Relaxed point defects in BiF5 (I4/m)

Each is one defect in a periodic cell, named by the atoms that it adds and removes. Nearby atoms may have rearranged, and its site needn't be the most stable one. Unless it was free, the lattice is the bulk crystal's, which may come from another functional.

Te in place of one Bi atom (Bi9F50Te, charge +1), relaxed in r2SCAN+rVV10:
60
Lattice="6.2895 6.2895 -4.2602 9.4342 -3.1447 -2.1301 0 -6.2895 -8.5205" pbc="T T T"
F 13.253 -4.416 -12.824
F 11.937 -1.872 -12.803
F 8.033 -0.541 -12.791
F 6.3 -0.005 -10.89
F 13.844 -2.513 -10.752
F 9.976 -7.698 -10.651
F 5.024 -3.798 -10.671
F 11.336 -3.796 -10.652
Bi 9.456 -3.156 -10.67
F 7.581 -2.487 -10.682
F 10.086 -1.269 -10.666
F 6.313 -6.321 -10.645
F 8.792 -5.03 -10.641
F 12.587 -0.009 -10.646
F 5.662 -1.877 -8.618
F 8.162 -0.642 -8.598
F 6.925 1.877 -8.628
F 8.156 -6.935 -8.545
Bi 6.276 -6.275 -8.512
F 4.398 -5.622 -8.526
F 10.727 -5.604 -8.513
F 6.951 -4.405 -8.495
F 3.119 -3.142 -8.525
F 9.421 -3.132 -8.512
F 11.895 -1.892 -8.502
Bi 6.286 0.003 -8.494
Bi 12.557 -0.014 -8.519
F 10.683 0.648 -8.515
F 13.241 1.855 -8.478
F 2.483 -4.994 -6.438
F 5.041 -3.793 -6.395
Bi 3.17 -3.126 -6.394
Bi 9.438 -3.147 -6.421
F 3.835 -1.25 -6.414
F 6.304 -0.007 -6.403
F 12.608 0.005 -6.389
F 8.774 1.268 -6.419
F 5 2.467 -6.398
F 11.328 2.484 -6.387
Bi 9.451 3.138 -6.403
F 7.571 3.798 -6.371
F 8.799 -5.02 -6.29
F 7.565 -2.5 -6.311
F 10.065 -1.267 -6.296
F 3.14 -3.134 -4.269
F 5.643 -1.87 -4.251
F 4.385 0.652 -4.264
F 6.922 1.896 -4.275
F 9.412 3.178 -4.27
F 5.759 4.549 -4.266
F 1.881 -0.631 -4.165
F 8.145 -0.644 -4.232
Bi 6.268 0.02 -4.245
F 10.7 0.651 -4.242
F 9.431 -3.14 -4.026
F 7.702 -2.609 -2.129
F 3.788 -1.264 -2.114
F 2.473 1.272 -2.09
Bi 3.145 3.146 -2.132
Te 0.005 -0.003 -0.002

Te in place of one Bi atom (Bi9F50Te, charge +1), relaxed in HSE06:
60
Lattice="6.2895 6.2895 -4.2602 9.4342 -3.1447 -2.1301 0 -6.2895 -8.5205" pbc="T T T"
F 13.246 -4.433 -12.827
F 11.944 -1.855 -12.8
F 8.029 -0.534 -12.79
F 6.3 -0.004 -10.902
F 13.862 -2.523 -10.752
F 9.97 -7.699 -10.651
F 5.008 -3.789 -10.67
F 11.319 -3.785 -10.652
Bi 9.456 -3.155 -10.675
F 7.597 -2.496 -10.684
F 10.079 -1.286 -10.665
F 6.307 -6.313 -10.643
F 8.804 -5.011 -10.64
F 12.585 -0.01 -10.645
F 5.673 -1.858 -8.619
F 8.144 -0.632 -8.598
F 6.914 1.86 -8.627
F 8.14 -6.927 -8.546
Bi 6.277 -6.276 -8.512
F 4.416 -5.632 -8.525
F 10.744 -5.609 -8.51
F 6.942 -4.421 -8.493
F 3.123 -3.138 -8.525
F 9.421 -3.133 -8.514
F 11.902 -1.874 -8.5
Bi 6.287 0.004 -8.482
Bi 12.557 -0.015 -8.52
F 10.7 0.64 -8.517
F 13.233 1.837 -8.479
F 2.491 -4.977 -6.437
F 5.024 -3.784 -6.394
Bi 3.169 -3.125 -6.394
Bi 9.439 -3.147 -6.433
F 3.827 -1.267 -6.416
F 6.304 -0.006 -6.401
F 12.604 0.001 -6.389
F 8.783 1.283 -6.421
F 4.983 2.472 -6.401
F 11.31 2.493 -6.388
Bi 9.449 3.137 -6.403
F 7.586 3.789 -6.369
F 8.81 -5.003 -6.29
F 7.582 -2.51 -6.311
F 10.054 -1.286 -6.296
F 3.141 -3.133 -4.269
F 5.65 -1.853 -4.252
F 4.403 0.641 -4.263
F 6.912 1.877 -4.275
F 9.417 3.171 -4.271
F 5.764 4.552 -4.266
F 1.863 -0.621 -4.165
F 8.129 -0.636 -4.23
Bi 6.269 0.017 -4.24
F 10.717 0.644 -4.243
F 9.431 -3.141 -4.015
F 7.704 -2.614 -2.129
F 3.781 -1.283 -2.116
F 2.481 1.289 -2.088
Bi 3.145 3.145 -2.131
Te 0.005 -0.001 -0.004

Te in place of one Bi atom (Bi9F50Te, atomic moments summing to 0.9 μB), loosely relaxed in HSE06:
60
Lattice="6.2895 6.2895 -4.2602 9.4342 -3.1447 -2.1301 0 -6.2895 -8.5205" pbc="T T T"
F 13.197 -4.473 -12.812
F 11.979 -1.836 -12.795
F 8.02 -0.525 -12.677
Te 6.279 -0.006 -12.682
F 6.289 -0.003 -10.801
F 8.807 -5.025 -10.704
F 4.958 -3.825 -10.666
F 11.329 -3.798 -10.726
Bi 9.463 -3.16 -10.674
F 7.595 -2.509 -10.728
F 13.909 -2.543 -10.736
F 10.083 -1.288 -10.737
F 6.302 -6.326 -10.632
F 12.54 -0.024 -10.645
F 9.948 -7.699 -10.538
F 8.194 -0.608 -8.657
F 8.162 -6.916 -8.559
F 10.735 -5.624 -8.585
F 6.923 -4.389 -8.571
F 9.446 -3.132 -8.606
F 5.684 -1.872 -8.648
F 11.951 -1.875 -8.57
F 10.714 0.656 -8.556
F 6.924 1.842 -8.601
Bi 6.305 -6.254 -8.492
F 4.433 -5.635 -8.525
F 3.124 -3.159 -8.533
Bi 12.566 -0.006 -8.519
Bi 6.331 -0.028 -8.438
F 13.221 1.855 -8.44
F 7.539 -2.278 -6.463
F 3.862 -1.26 -6.461
F 2.506 -4.963 -6.429
F 8.642 -5.036 -6.388
F 5.021 -3.766 -6.412
Bi 3.166 -3.103 -6.398
Bi 9.444 -3.124 -6.413
F 10.259 -1.211 -6.382
F 12.671 0.024 -6.388
F 6.267 0.083 -6.368
F 8.745 1.307 -6.44
F 4.996 2.496 -6.373
F 11.265 2.496 -6.384
Bi 9.41 3.164 -6.415
F 7.549 3.817 -6.332
F 3.171 -3.186 -4.278
F 1.92 -0.789 -4.277
Bi 12.528 -0.038 -4.275
F 6.916 1.853 -4.257
F 9.415 3.163 -4.293
F 5.644 -1.876 -4.223
F 8.142 -0.663 -4.19
Bi 6.281 -0.012 -4.225
F 4.418 0.618 -4.248
F 10.673 0.62 -4.229
F 5.755 4.545 -4.143
F 9.406 -3.146 -3.875
F 3.777 -1.27 -2.097
F 7.684 -2.625 -2.002
F 2.446 1.247 -2.037
